Relaxed point defects in NiIr3 (I4/mmm)

Each is one defect in a periodic cell, named by the atoms that it adds and removes. Nearby atoms may have rearranged, and its site needn't be the most stable one. Unless it was free, the lattice is the bulk crystal's, which may come from another functional.

One Ir vacancy (Ir47Ni16, net moment 17.4 μB), relaxed in r2SCAN:
63
Lattice="7.5373 7.5373 0 0 -7.5373 7.5613 15.0746 -15.0746 15.1227" pbc="T T T"
Ir 5.654 3.768 1.89
Ni 1.888 -1.882 3.779
Ir 7.537 0.003 3.787
Ni 5.656 1.884 3.782
Ni 9.419 1.884 3.782
Ir 11.303 3.763 3.784
Ir 7.537 -1.904 5.649
Ir 3.749 -5.653 5.693
Ir 5.65 -3.776 5.66
Ir 3.769 -1.884 5.671
Ir 5.66 -0.003 5.682
Ir 9.414 -0.003 5.682
Ni 7.537 -7.534 7.56
Ir 5.656 -5.653 7.555
Ni 7.537 -3.772 7.56
Ni 11.308 -3.765 7.563
Ir 5.658 -1.887 7.558
Ir 9.416 -1.887 7.558
Ni 11.304 -0.003 7.563
Ir 15.075 -1.898 9.449
Ir 3.769 -9.422 9.452
Ir 5.654 -7.536 9.452
Ir 9.421 -7.536 9.452
Ir 7.537 -5.653 9.452
Ir 11.32 -5.653 9.454
Ir 9.421 -3.77 9.452
Ir 13.207 -3.785 9.452
Ni 5.65 -9.424 11.34
Ni 9.425 -9.424 11.34
Ni 13.187 -9.42 11.34
Ir 11.303 -7.532 11.346
Ni 13.212 -5.653 11.321
Ir 15.075 -3.775 11.312
Ir 18.846 -3.774 11.346
Ir 9.424 -11.313 13.221
Ir 13.198 -11.303 13.244
Ir 11.306 -9.422 13.232
Ir 15.075 -9.402 13.21
Ir 13.187 -7.53 13.221
Ir 16.962 -7.53 13.221
Ir 15.075 -5.653 13.205
Ir 11.326 -13.19 13.255
Ni 15.075 -15.053 15.144
Ir 9.419 -13.19 15.116
Ni 15.075 -11.328 15.144
Ni 18.841 -11.303 15.124
Ir 13.196 -9.419 15.119
Ir 16.954 -9.419 15.119
Ni 18.845 -7.541 15.124
Ir 13.197 -13.19 15.152
Ir 16.953 -13.19 15.152
Ir 11.306 -16.959 17.013
Ir 15.075 -16.945 17.011
Ir 13.207 -15.058 17.013
Ir 16.943 -15.058 17.013
Ir 18.829 -13.19 17.015
Ir 16.943 -11.322 17.013
Ir 15.075 -18.846 18.91
Ir 15.075 -15.068 18.874
Ir 18.846 -15.069 18.907
Ni 16.937 -13.19 18.882
Ir 15.075 -20.728 20.821
Ir 16.952 -18.84 20.805
